Relaxed structures: Pnma LaRhO3(100) on F-43m SiC(110)

1 cell of LaRhO3(100) on 3 of SiC(110), with [001] along [1-1-2]; the film is strained by −3.4% and −4.4% in the plane and +5.3% along its normal. The learned potential PET-MAD placed the film on the substrate, for up to three pairs of terminations. DFT then relaxed up to 6 Å on each side of the interface, with the rest of the substrate held and the rest of the film rigid, and the same atoms of each slab alone.

The interface (36 C, 16 La, 48 O, 16 Rh and 36 Si atoms), relaxed in r2SCAN+rVV10:
152
Lattice="3.0762 4.3503 0 -6.1523 4.3503 0 0 0 56" pbc="T T F"
C -0.002 1.129 7.284
C -3.079 5.479 7.284
C -0.002 5.479 7.284
Si -1.542 1.952 7.521
Si -4.618 6.303 7.521
Si -1.542 6.303 7.521
Si -0.001 0.003 8.753
C -4.616 3.291 8.79
C -1.54 3.291 8.79
C 1.536 3.291 8.79
Si -3.077 4.353 8.753
Si -0.001 4.353 8.753
C -0.002 1.084 10.335
C -3.078 5.435 10.335
C -0.002 5.435 10.335
Si -1.539 2.173 10.361
Si 1.537 2.173 10.361
Si -1.539 6.523 10.361
Si -0.001 0.002 11.875
C -4.616 3.267 11.88
C -1.54 3.267 11.88
C 1.536 3.267 11.88
Si -3.077 4.353 11.875
Si -0.001 4.353 11.875
C 0 1.088 13.414
Si -1.538 2.175 13.414
Si 1.538 2.175 13.414
C -3.076 5.438 13.414
C 0 5.438 13.414
Si -1.538 6.525 13.414
Si 0 0 14.952
C -4.614 3.263 14.952
C -1.538 3.263 14.952
C 1.538 3.263 14.952
Si -3.076 4.35 14.952
Si 0 4.35 14.952
C 0 1.088 16.49
Si -1.538 2.175 16.49
Si 1.538 2.175 16.49
C -3.076 5.438 16.49
C 0 5.438 16.49
Si -1.538 6.525 16.49
Si 0 0 18.028
C -4.614 3.263 18.028
C -1.538 3.263 18.028
C 1.538 3.263 18.028
Si -3.076 4.35 18.028
Si 0 4.35 18.028
C 0 1.083 19.566
Si -1.536 2.176 19.56
Si 1.534 2.177 19.585
C -3.078 5.442 19.558
C 0.002 5.439 19.562
Si -1.536 6.524 19.576
C -1.533 3.261 21.078
C 1.532 3.269 21.147
Si -3.073 4.35 21.084
Si -0.007 4.359 21.105
C -1.538 7.612 21.126
Si -3.072 8.696 21.105
C 0.017 1.076 22.629
Si -1.52 2.179 22.637
C -3.094 5.447 22.611
C 0.001 5.477 22.631
Si 1.528 2.16 22.719
Si -1.546 6.524 22.694
Si -3.034 4.268 24.033
C -1.514 3.3 24.057
Si -0.031 4.345 24.094
Si -3.087 8.668 24.117
C 1.511 3.349 24.209
C -1.537 7.61 24.293
O -2.946 5.181 25.394
O -0.216 0.899 25.487
O 0.01 5.143 25.603
Rh -1.622 6.35 26.258
Rh 1.619 3.94 26.421
La -1.632 2.779 26.494
La -4.561 5.125 27.085
O -3.111 7.201 27.137
O 0.345 2.91 27.706
O -1.979 4.795 27.824
O -3.766 2.885 28.032
O -0.726 0.534 28.366
La 0.026 5.047 29.096
O -4.174 5.647 29.378
Rh -2.911 4.108 29.515
Rh 0.098 1.945 29.562
O -1.751 2.552 29.758
La -2.859 7.482 29.868
O 0.83 3.518 30.731
O -1.697 5.286 30.735
O -0.17 0.929 31.306
O -3.818 3.501 31.299
La -1.334 3.131 32.078
O -3.282 6.909 32.262
Rh 1.663 4.112 32.512
Rh -1.412 6.287 32.515
O 0.454 5.665 32.767
La -4.568 5.091 32.946
O 0.414 2.952 33.726
O -2.091 4.72 33.721
O 2.526 4.718 34.316
O -1.12 7.303 34.313
La 0.045 5.09 35.094
O -4.161 5.666 35.273
Rh 0.124 1.935 35.524
Rh -2.953 4.113 35.528
O -1.746 2.559 35.777
La -2.874 7.48 35.959
O 0.801 3.501 36.737
O -1.704 5.274 36.736
O -0.17 0.929 37.33
O -3.818 3.501 37.324
La -1.334 3.131 38.103
O -3.282 6.909 38.286
Rh 1.663 4.112 38.537
Rh -1.412 6.287 38.54
O 0.454 5.665 38.791
La -4.568 5.091 38.971
O -2.091 4.72 39.746
O 0.414 2.952 39.751
O 2.526 4.718 40.34
O -1.12 7.303 40.338
La 0.045 5.09 41.118
O -4.161 5.666 41.297
Rh 0.124 1.935 41.549
Rh -2.953 4.113 41.552
O -1.746 2.559 41.801
La -2.874 7.48 41.983
O 0.801 3.501 42.762
O -1.704 5.274 42.761
O -0.175 0.935 43.354
O -3.812 3.5 43.356
La -1.354 3.127 44.13
O -3.283 6.908 44.275
Rh 1.654 4.125 44.605
Rh -1.411 6.266 44.56
La -4.58 5.106 44.987
O 0.442 5.67 44.986
O 0.454 2.879 45.682
O -2.03 4.707 45.795
O -1.36 7.374 46.21
O 2.45 4.721 46.428
Rh -3.029 3.723 47.417
La 0.026 5.066 47.381
Rh 0.182 2.005 47.504
O -4.174 5.422 47.47
O -1.514 2.763 47.945
La -2.985 7.399 48.04
O 0.968 3.394 48.681
O -0.877 6.821 48.713

The strained slab of Pnma LaRhO3(100) alone (16 La, 48 O and 16 Rh atoms), relaxed in r2SCAN+rVV10:
80
Lattice="3.0762 4.3503 0 -6.1523 4.3503 0 0 0 38.4" pbc="T T F"
O -2.57 4.841 7.515
O -0.27 1.072 7.587
La -1.345 3.043 8.205
O -3.141 7.233 8.282
Rh 1.749 4.224 8.757
O 0.285 5.646 8.805
Rh -1.727 6.128 8.818
La -4.524 5.092 8.886
O 0.446 2.94 9.829
O -1.962 4.56 10.028
O -4.242 3.034 10.443
O 2.45 4.769 10.541
La 0.054 5.132 11.261
O -4.164 5.688 11.266
Rh 0.129 1.976 11.636
Rh -2.981 4.137 11.682
O -1.753 2.588 11.947
La -2.885 7.492 12.11
O 0.795 3.525 12.884
O -1.709 5.3 12.889
O -0.179 0.954 13.474
O -3.828 3.526 13.467
La -1.343 3.156 14.246
O -3.291 6.934 14.43
Rh 1.654 4.137 14.68
Rh -1.421 6.311 14.683
O 0.445 5.689 14.935
La -4.577 5.115 15.114
O 0.404 2.977 15.894
O -2.1 4.745 15.889
O -4.205 2.977 16.481
O 2.517 4.743 16.484
La 0.036 5.115 17.262
O -4.17 5.691 17.441
Rh 0.115 1.959 17.692
Rh -2.962 4.137 17.695
O -1.755 2.583 17.945
La -2.883 7.505 18.127
O 0.791 3.526 18.905
O -1.713 5.299 18.904
O -0.179 0.954 19.498
O -3.828 3.526 19.492
La -1.343 3.156 20.271
O -3.291 6.934 20.454
Rh 1.654 4.137 20.705
Rh -1.421 6.311 20.708
O 0.445 5.689 20.959
La -4.577 5.115 21.139
O 0.404 2.977 21.919
O -2.1 4.745 21.914
O -4.205 2.977 22.506
O 2.517 4.743 22.509
La 0.036 5.115 23.286
O -4.17 5.691 23.465
Rh 0.115 1.959 23.717
Rh -2.962 4.137 23.72
O -1.755 2.583 23.969
La -2.883 7.505 24.151
O 0.791 3.526 24.93
O -1.713 5.299 24.928
O -0.184 0.96 25.522
O -3.822 3.524 25.524
La -1.363 3.151 26.298
O -3.292 6.932 26.443
Rh -1.42 6.29 26.728
Rh 1.645 4.15 26.773
La -4.589 5.13 27.155
O 0.433 5.694 27.154
O 0.444 2.903 27.85
O -2.039 4.732 27.963
O -1.37 7.399 28.378
O 2.441 4.746 28.596
La 0.017 5.09 29.549
Rh -3.039 3.748 29.585
O -4.184 5.447 29.638
Rh 0.173 2.03 29.672
O -1.524 2.788 30.113
La -2.994 7.424 30.208
O 0.959 3.419 30.849
O -0.887 6.845 30.881

The interface (36 C, 16 La, 48 O, 16 Rh and 36 Si atoms), relaxed in r2SCAN+rVV10:
152
Lattice="3.0762 4.3503 0 -6.1523 4.3503 0 0 0 56" pbc="T T F"
C -0.002 1.129 7.334
C -3.079 5.479 7.334
C -0.002 5.479 7.334
Si -1.542 1.952 7.571
Si -4.618 6.303 7.571
Si -1.542 6.303 7.571
Si -0.001 0.003 8.803
C -4.616 3.291 8.84
C -1.54 3.291 8.84
C 1.536 3.291 8.84
Si -3.077 4.353 8.803
Si -0.001 4.353 8.803
C -0.002 1.084 10.385
Si -1.539 2.173 10.411
Si 1.537 2.173 10.411
C -3.078 5.435 10.385
C -0.002 5.435 10.385
Si -1.539 6.523 10.411
Si -0.001 0.002 11.925
C -4.616 3.267 11.929
C -1.54 3.267 11.929
C 1.536 3.267 11.929
Si -3.077 4.353 11.925
Si -0.001 4.353 11.925
C 0 1.088 13.464
Si -1.538 2.175 13.464
Si 1.538 2.175 13.464
C -3.076 5.438 13.464
C 0 5.438 13.464
Si -1.538 6.525 13.464
Si 0 0 15.002
C -4.614 3.263 15.002
C -1.538 3.263 15.002
C 1.538 3.263 15.002
Si -3.076 4.35 15.002
Si 0 4.35 15.002
C 0 1.088 16.54
Si -1.538 2.175 16.54
Si 1.538 2.175 16.54
C -3.076 5.438 16.54
C 0 5.438 16.54
Si -1.538 6.525 16.54
Si 0 0 18.078
C -4.614 3.263 18.078
C -1.538 3.263 18.078
C 1.538 3.263 18.078
Si -3.076 4.35 18.078
Si 0 4.35 18.078
C 0.001 1.084 19.612
Si -1.537 2.175 19.611
Si 1.535 2.177 19.635
C -3.077 5.442 19.608
C 0.003 5.437 19.613
Si -1.535 6.522 19.624
C -1.533 3.256 21.131
Si -3.069 4.35 21.133
Si -3.072 8.696 21.146
C -4.612 3.264 21.171
C 1.534 3.268 21.196
Si -0.008 4.355 21.156
C 0.021 1.076 22.666
Si -1.523 2.172 22.694
C -3.085 5.448 22.661
C -0.003 5.471 22.686
Si -1.541 6.529 22.735
Si -4.617 6.508 22.767
C -1.512 3.266 24.129
Si -2.991 4.264 24.084
Si -0.041 4.318 24.139
Si 3.04 4.333 24.153
C -4.6 3.294 24.335
C 1.514 3.335 24.261
O -2.863 5.227 25.416
O -0.294 0.962 25.495
O -0.039 5.084 25.667
Rh -1.527 6.407 26.245
Rh 1.588 4.002 26.445
La -1.453 2.888 26.729
La -4.525 5.054 26.973
O -2.943 7.486 27.032
O 0.718 2.644 27.816
O -3.493 2.809 27.917
O -2.352 5.276 28.142
O 1.79 5.146 28.309
O -1.234 3.432 29.339
La -3.224 7.306 29.345
Rh -0.115 1.9 29.579
Rh -3.037 4.066 29.552
O -4.92 4.762 29.594
La -0.062 5.346 29.828
O 1.109 3.047 30.774
O -2.528 5.589 30.822
O -0.977 1.238 31.33
O -3.487 3.006 31.323
La -4.665 5.224 32.102
O -0.454 4.647 32.286
Rh 1.413 4.027 32.536
Rh -1.664 6.203 32.539
O -2.872 7.755 32.791
La -1.739 2.829 32.97
O -2.914 5.041 33.745
O 0.737 2.462 33.75
O 1.697 5.042 34.34
O -0.803 6.817 34.337
La -3.278 7.178 35.118
O -1.333 3.404 35.297
Rh -0.127 1.85 35.548
Rh -3.2 4.025 35.551
O -5.067 4.646 35.801
La -0.051 5.222 35.983
O 1.125 3.01 36.761
O -2.521 5.59 36.76
O -3.487 3.006 37.348
O -0.977 1.238 37.354
La -4.665 5.224 38.127
O -0.454 4.647 38.31
Rh 1.413 4.027 38.561
Rh -1.664 6.203 38.564
O -2.872 7.755 38.815
La -1.739 2.829 38.995
O 0.737 2.462 39.775
O -2.914 5.041 39.77
O 1.697 5.042 40.364
O -0.803 6.817 40.362
La -3.278 7.178 41.142
O -1.333 3.404 41.321
Rh -0.127 1.85 41.573
Rh -3.2 4.025 41.576
O -5.067 4.646 41.825
La -0.051 5.222 42.007
O 1.125 3.01 42.786
O -2.521 5.59 42.785
O -0.979 1.23 43.37
O -3.501 3.009 43.371
La -4.685 5.189 44.124
O -0.457 4.642 44.314
Rh 1.411 4.018 44.625
Rh -1.668 6.196 44.629
La -1.766 2.792 45.028
O -2.88 7.742 44.971
O 0.69 2.448 45.695
O -2.907 4.992 45.694
O 1.693 5.037 46.417
O -0.802 6.804 46.415
O -1.317 3.436 47.331
La -3.259 7.217 47.345
Rh 0.012 1.925 47.528
Rh -3.183 4.182 47.53
O -4.984 4.773 47.908
La -0.062 5.211 48.115
O 0.968 3.189 48.671
O -2.314 5.505 48.673

The strained slab of Pnma LaRhO3(100) alone (16 La, 48 O and 16 Rh atoms), relaxed in r2SCAN+rVV10:
80
Lattice="3.0762 4.3503 0 -6.1523 4.3503 0 0 0 38.4" pbc="T T F"
O -0.689 1.208 7.617
O -3.579 3.251 7.617
La -4.582 5.293 8.129
O -0.307 4.813 8.377
Rh 1.528 4.222 8.753
Rh -1.475 6.346 8.753
La -1.633 2.939 8.944
O -2.719 7.928 9.03
O 0.805 2.471 9.867
O -2.886 5.081 9.867
O 1.728 5.038 10.551
O -0.773 6.805 10.551
O -1.301 3.407 11.317
La -3.255 7.169 11.257
Rh -0.086 1.854 11.638
Rh -3.171 4.034 11.639
O -5.036 4.65 11.934
La -0.035 5.197 12.142
O 1.148 3.009 12.894
O -2.496 5.583 12.896
O -0.946 1.24 13.473
O -3.457 3.008 13.467
La -4.635 5.226 14.246
O -0.423 4.649 14.43
Rh 1.444 4.029 14.68
Rh -1.633 6.205 14.683
O -2.842 7.757 14.934
La -1.709 2.831 15.114
O 0.767 2.464 15.894
O -2.884 5.043 15.889
O 1.727 5.044 16.484
O -0.773 6.819 16.481
La -3.247 7.18 17.262
O -1.302 3.406 17.44
Rh -0.096 1.852 17.692
Rh -3.169 4.027 17.695
O -5.037 4.648 17.944
La -0.021 5.224 18.127
O 1.155 3.012 18.905
O -2.491 5.592 18.904
O -0.946 1.24 19.498
O -3.457 3.008 19.492
La -4.635 5.226 20.27
O -0.423 4.649 20.454
Rh 1.444 4.029 20.704
Rh -1.633 6.205 20.707
O -2.842 7.757 20.959
La -1.709 2.831 21.138
O 0.767 2.464 21.918
O -2.884 5.043 21.914
O 1.727 5.044 22.508
O -0.773 6.819 22.506
La -3.247 7.18 23.286
O -1.302 3.406 23.465
Rh -0.096 1.852 23.716
Rh -3.169 4.027 23.72
O -5.037 4.648 23.969
La -0.021 5.224 24.151
O 1.155 3.012 24.93
O -2.491 5.592 24.928
O -0.949 1.232 25.514
O -3.471 3.011 25.514
La -4.655 5.191 26.268
O -0.427 4.644 26.457
Rh 1.441 4.02 26.769
Rh -1.638 6.198 26.773
O -2.85 7.745 27.115
La -1.735 2.794 27.172
O 0.721 2.45 27.839
O -2.877 4.995 27.838
O 1.724 5.039 28.561
O -0.772 6.806 28.559
O -1.287 3.438 29.474
La -3.228 7.219 29.488
Rh 0.042 1.927 29.672
Rh -3.152 4.184 29.674
O -4.953 4.775 30.052
La -0.032 5.213 30.259
O 0.998 3.191 30.814
O -2.284 5.506 30.817
